Relaxed surfaces of Ti9C12Hf6O6Rb2 (P-31m)

Miller indices refer to the conventional cell with roughly a = 5.5 Å, c = 16.8 Å. A slab's termination, or an adsorbate's site, needn't be the most stable one. Unless it was free, the lattice is the bulk crystal's, which may come from another functional.

A (2-1-14) slab (60 C, 30 Hf, 30 O, 10 Rb and 45 Ti atoms), relaxed in r2SCAN:
175
Lattice="9.4641 0 0 0 20.0175 0 0 0 25.9698" pbc="T T F"
Rb 1.914 5.644 7.62
Rb 7.551 5.644 7.62
O 0 2.922 7.734
O 3.138 2.956 7.88
O 6.326 2.956 7.88
Hf 1.565 1.651 8.208
Hf 4.732 1.654 8.192
Hf 7.899 1.651 8.208
C 0 0.028 8.329
C 3.153 0.036 8.31
C 6.311 0.036 8.31
O 0 8.056 8.563
O 3.139 8.086 8.59
O 6.325 8.086 8.59
Hf 1.577 9.598 8.614
Hf 4.732 9.585 8.608
Hf 7.887 9.598 8.614
C 0 11.126 8.555
C 3.155 11.123 8.555
C 6.309 11.123 8.555
C 0 14.095 8.646
C 3.155 14.095 8.646
C 6.309 14.095 8.646
C 0 17.058 8.575
C 3.155 17.058 8.574
C 6.309 17.058 8.574
Ti 1.58 18.516 8.558
Ti 4.732 18.517 8.551
Ti 7.884 18.516 8.558
Ti 1.577 15.561 8.744
Ti 4.732 15.561 8.744
Ti 7.887 15.561 8.744
Ti 1.578 12.624 8.762
Ti 4.732 12.62 8.761
Ti 7.886 12.624 8.762
O 4.732 1.728 10.228
O 1.583 1.71 10.254
O 7.881 1.71 10.254
Rb 3.061 4.129 10.449
Rb 6.403 4.129 10.449
Hf 0 0.206 10.546
Hf 3.162 0.21 10.554
Hf 6.302 0.21 10.554
Hf 0 7.87 10.723
Hf 3.157 7.908 10.742
Hf 6.307 7.908 10.742
C 1.581 18.683 10.655
C 4.732 18.686 10.651
C 7.883 18.683 10.655
C 1.573 9.487 10.756
C 4.732 9.492 10.754
C 7.891 9.487 10.756
C 1.577 12.563 10.821
C 4.732 12.562 10.82
C 7.887 12.563 10.821
C 1.577 15.615 10.817
C 4.732 15.615 10.816
C 7.887 15.615 10.817
Ti 0 17.082 10.77
Ti 3.153 17.083 10.769
Ti 6.311 17.083 10.769
O 1.593 6.432 10.877
O 4.732 6.413 10.903
O 7.871 6.432 10.877
Ti 0 11.068 10.855
Ti 3.154 11.074 10.855
Ti 6.31 11.074 10.855
Ti 0 14.083 10.866
Ti 3.154 14.083 10.865
Ti 6.31 14.083 10.865
O 0 0.241 12.702
O 3.145 0.224 12.718
O 6.319 0.224 12.718
Hf 1.572 18.753 12.915
Hf 4.732 18.759 12.909
Hf 7.892 18.753 12.915
Rb 1.644 2.551 12.985
Rb 7.82 2.551 12.985
C 0 7.923 12.998
C 3.154 7.925 13.009
C 6.31 7.925 13.009
Ti 1.577 9.515 12.99
Ti 4.732 9.516 12.995
Ti 7.887 9.515 12.99
C 0 11.014 12.97
C 3.154 11.015 12.971
C 6.31 11.015 12.971
Ti 1.577 12.56 12.985
Ti 4.732 12.56 12.985
Ti 7.887 12.56 12.985
C 0 14.106 12.999
C 3.154 14.105 12.999
C 6.31 14.105 12.999
Ti 1.577 15.605 12.98
Ti 4.732 15.604 12.975
Ti 7.887 15.605 12.98
C 0 17.197 12.972
C 3.154 17.195 12.961
C 6.31 17.195 12.961
Hf 1.572 6.367 13.054
Hf 4.732 6.361 13.061
Hf 7.892 6.367 13.054
O 0 4.862 13.267
O 3.145 4.879 13.252
O 6.319 4.879 13.252
Ti 0 11.037 15.104
Ti 3.154 11.037 15.104
Ti 6.31 11.037 15.104
C 1.577 12.557 15.149
C 4.732 12.558 15.15
C 7.887 12.557 15.149
Ti 3.154 14.046 15.114
Ti 6.31 14.046 15.114
Ti 0 14.052 15.115
O 1.593 18.688 15.092
O 4.732 18.707 15.067
O 7.871 18.688 15.092
Ti 0 8.038 15.2
Ti 3.153 8.037 15.201
Ti 6.311 8.037 15.201
C 1.577 9.505 15.153
C 4.732 9.505 15.154
C 7.887 9.505 15.153
C 1.573 15.633 15.214
C 4.732 15.628 15.216
C 7.891 15.633 15.214
Hf 0 17.25 15.247
Hf 3.157 17.213 15.228
Hf 6.307 17.213 15.228
C 1.581 6.437 15.315
C 4.732 6.434 15.319
C 7.883 6.437 15.315
Hf 0 4.897 15.424
Hf 3.162 4.892 15.416
Hf 6.302 4.892 15.416
Rb 3.061 0.973 15.521
Rb 6.403 0.973 15.521
O 1.583 3.393 15.716
O 4.732 3.375 15.742
O 7.881 3.393 15.716
Ti 1.577 9.559 17.226
Ti 4.732 9.559 17.225
Ti 7.887 9.559 17.226
Ti 1.578 12.496 17.207
Ti 4.732 12.5 17.209
Ti 7.886 12.496 17.207
C 0 11.025 17.323
C 3.155 11.025 17.323
C 6.309 11.025 17.323
Ti 1.58 6.605 17.412
Ti 4.732 6.603 17.419
Ti 7.884 6.605 17.412
C 0 8.062 17.395
C 3.155 8.062 17.396
C 6.309 8.062 17.396
C 0 13.994 17.414
C 3.155 13.998 17.415
C 6.309 13.998 17.415
Hf 1.577 15.523 17.355
Hf 4.732 15.535 17.361
Hf 7.887 15.523 17.355
O 3.139 17.034 17.379
O 6.325 17.034 17.379
O 0 17.064 17.407
C 0 5.074 17.641
C 3.153 5.066 17.66
C 6.311 5.066 17.66
Hf 4.732 3.449 17.778
Hf 1.565 3.452 17.762
Hf 7.899 3.452 17.762
O 3.138 2.146 18.09
O 6.326 2.146 18.09
O 0 2.181 18.235
Rb 1.914 19.476 18.35
Rb 7.551 19.476 18.35

A (0001) slab (12 C, 6 Hf, 6 O, 2 Rb and 9 Ti atoms), relaxed in r2SCAN:
35
Lattice="5.4641 0 0 -2.732 4.732 0 0 0 32.6713" pbc="T T F"
Rb 2.732 1.577 8.086
O 1.831 0.016 10.182
O 4.534 1.577 10.182
O 1.831 3.138 10.182
Hf 0.902 1.577 11.311
Hf -1.817 3.162 11.311
Hf 0.915 4.725 11.311
C 0 0 12.613
C 2.732 1.577 12.615
C 0 3.155 12.613
Ti 1.823 0.003 13.902
Ti 4.55 1.577 13.902
Ti 1.823 3.152 13.902
C 0.91 1.578 15.098
C -1.821 3.155 15.098
C 0.911 4.731 15.098
Ti 0 0 16.336
Ti 2.732 1.577 16.338
Ti 0 3.155 16.334
C 1.821 0.001 17.573
C 4.553 1.577 17.573
C 1.822 3.154 17.573
Ti 0.909 1.58 18.769
Ti -1.818 3.155 18.769
Ti 0.909 4.729 18.769
C 0 0 20.059
C 2.732 1.577 20.059
C 0 3.155 20.057
Hf 1.817 0.007 21.36
Hf 4.549 1.57 21.36
Hf 1.83 3.155 21.36
O 0.901 1.594 22.49
O -1.802 3.155 22.49
O 0.901 4.716 22.49
Rb 0 3.155 24.586

A (2-1-12) slab (48 C, 24 Hf, 24 O, 8 Rb and 36 Ti atoms), relaxed in r2SCAN with the first 64 atoms held:
140
Lattice="9.4641 0 0 0 17.639 0 0 0 28.5539" pbc="T T F"
Ti 0 17.125 11.996
Ti 3.153 17.124 11.999
Ti 6.311 17.124 11.999
Hf 1.573 9.214 12.291
Hf 4.732 9.212 12.299
Hf 7.891 9.214 12.291
C 1.577 15.712 12.496
C 4.732 15.713 12.495
C 7.887 15.712 12.496
O 0 7.817 12.811
O 3.143 7.823 12.791
O 6.321 7.823 12.791
Rb 1.577 5.434 12.978
Rb 7.887 5.434 12.978
Ti 0 14.254 12.978
Ti 3.155 14.254 12.978
Ti 6.309 14.254 12.978
O 0 3.052 13.145
O 3.143 3.045 13.165
O 6.321 3.045 13.165
C 1.577 12.795 13.461
C 4.732 12.795 13.461
C 7.887 12.795 13.461
Hf 1.573 1.654 13.665
Hf 4.732 1.657 13.658
Hf 7.891 1.654 13.665
Ti 0 11.383 13.96
Ti 3.153 11.384 13.958
Ti 6.311 11.384 13.958
C 0 0.155 14.131
C 3.155 0.154 14.131
C 6.309 0.154 14.131
C 1.577 9.868 14.423
C 4.732 9.868 14.423
C 7.887 9.868 14.423
Ti 1.579 16.277 14.596
Ti 4.732 16.278 14.594
Ti 7.885 16.277 14.596
Hf 0 8.366 14.896
Hf 3.159 8.368 14.889
Hf 6.305 8.368 14.889
C 0 14.866 15.093
C 3.155 14.866 15.093
C 6.309 14.866 15.093
O 1.589 6.977 15.389
O 4.732 6.97 15.409
O 7.875 6.977 15.389
Rb 3.155 4.588 15.576
Rb 6.309 4.588 15.576
Ti 1.577 13.407 15.576
Ti 4.732 13.407 15.576
Ti 7.887 13.407 15.576
O 4.732 2.205 15.743
O 1.589 2.199 15.762
O 7.875 2.199 15.762
C 0 11.949 16.059
C 3.155 11.949 16.058
C 6.309 11.949 16.058
Hf 0 0.81 16.255
Hf 3.159 0.808 16.263
Hf 6.305 0.808 16.263
Ti 1.579 10.537 16.555
Ti 4.732 10.537 16.558
Ti 7.885 10.537 16.555
Rb 1.952 6.333 7.074
Rb 7.512 6.333 7.074
O 3.132 4.142 7.483
O 6.332 4.142 7.483
O 0 4.349 7.634
Hf 4.732 3.165 8.342
Hf 1.566 3.133 8.389
Hf 7.898 3.133 8.389
C 0 1.643 8.903
C 3.153 1.638 8.938
C 6.311 1.638 8.938
Ti 4.732 0.248 9.549
Ti 1.589 0.232 9.551
Ti 7.875 0.232 9.551
C 0 16.459 9.953
C 3.154 16.46 9.955
C 6.31 16.46 9.955
O 1.573 3.784 10.316
O 4.732 3.771 10.263
O 7.891 3.784 10.316
Ti 1.577 15.042 10.547
Ti 4.732 15.044 10.546
Ti 7.887 15.042 10.547
C 0 13.585 10.897
C 3.155 13.584 10.897
C 6.31 13.584 10.897
Hf 0 2.46 11.026
Hf 3.164 2.498 11.021
Hf 6.3 2.498 11.021
C 1.581 0.99 11.509
C 4.732 0.998 11.512
C 7.883 0.99 11.509
Ti 1.579 12.198 11.484
Ti 4.732 12.197 11.485
Ti 7.885 12.198 11.484
C 0 10.672 11.744
C 3.153 10.674 11.753
C 6.311 10.674 11.753
C 1.579 16.988 16.801
C 4.732 16.989 16.809
C 7.885 16.988 16.801
C 0 9.024 17.042
C 3.151 9.032 17.045
C 6.313 9.032 17.045
Ti 0 15.464 17.068
Ti 3.153 15.463 17.07
Ti 6.311 15.463 17.07
Hf 1.568 7.524 17.533
Hf 7.896 7.524 17.533
Hf 4.732 7.562 17.528
C 1.577 14.077 17.657
C 4.732 14.076 17.657
C 7.887 14.077 17.657
Ti 0 12.617 18.008
Ti 3.155 12.62 18.006
Ti 6.309 12.62 18.006
O 3.159 6.238 18.238
O 6.305 6.238 18.238
O 0 6.251 18.291
C 1.578 11.201 18.599
C 4.732 11.202 18.601
C 7.886 11.201 18.599
Ti 0 9.774 19.004
Ti 3.143 9.79 19.003
Ti 6.321 9.79 19.003
C 1.579 8.384 19.616
C 7.885 8.384 19.616
C 4.732 8.379 19.651
Hf 0 6.857 20.212
Hf 3.166 6.89 20.165
Hf 6.298 6.89 20.165
O 4.732 5.673 20.92
O 1.6 5.88 21.071
O 7.864 5.88 21.071
Rb 2.78 3.69 21.48
Rb 6.684 3.69 21.48
